Relaxed surfaces of TbPt2Cu3 (P6/mmm)

Miller indices refer to the conventional cell with roughly a = 5.1 Å, c = 4.3 Å. A slab's termination, or an adsorbate's site, needn't be the most stable one. Unless it was free, the lattice is the bulk crystal's, which may come from another functional.

A (0001) slab (6 Cu, 4 Pt and 2 Tb atoms), relaxed in RPBE with the first 6 atoms held:
12
Lattice="5.1901 0 0 -2.595 4.4947 0 0 0 21.8827" pbc="T T F"
Tb 0 0 6.529
Pt 2.595 1.498 6.468
Pt 0 2.996 6.468
Cu 2.595 0 8.608
Cu -1.298 2.247 8.608
Cu 1.298 2.247 8.608
Tb 0 0 10.814
Pt 2.595 1.498 10.777
Pt 0 2.996 10.777
Cu 2.595 0 12.906
Cu -1.298 2.247 12.906
Cu 1.298 2.247 12.906

A (0001) slab with CO added as an adsorbate (1 C, 6 Cu, 1 O, 4 Pt and 2 Tb atoms), relaxed in RPBE with the first 6 atoms held:
14
Lattice="5.1901 0 0 -2.595 4.4947 0 0 0 21.8827" pbc="T T F"
Cu 2.595 0 6.481
Cu -1.298 2.247 6.481
Cu 1.298 2.247 6.481
Tb 0 0 8.608
Pt 2.595 1.498 8.608
Pt 0 2.996 8.608
Cu -1.283 2.256 10.792
Cu 1.283 2.257 10.792
Cu 0 4.477 10.792
Tb 0 0 12.699
Pt 2.595 1.497 12.909
Pt 0 2.996 13.092
C -0.003 2.99 14.972
O -0.006 2.981 16.135

A (0001) slab with CO added as an adsorbate (1 C, 6 Cu, 1 O, 4 Pt and 2 Tb atoms), relaxed in RPBE with the first 6 atoms held:
14
Lattice="5.1901 0 0 -2.595 4.4947 0 0 0 21.8827" pbc="T T F"
Cu 2.595 0 6.481
Cu -1.298 2.247 6.481
Cu 1.298 2.247 6.481
Tb 0 0 8.608
Pt 2.595 1.498 8.608
Pt 0 2.996 8.608
Cu -1.297 2.247 10.763
Cu 1.298 2.246 10.804
Cu 0.001 4.494 10.804
Tb -2.594 4.493 12.751
Pt 2.62 1.51 13.014
Pt -0.023 2.981 13.014
C -1.295 2.242 14.48
O -1.293 2.239 15.668
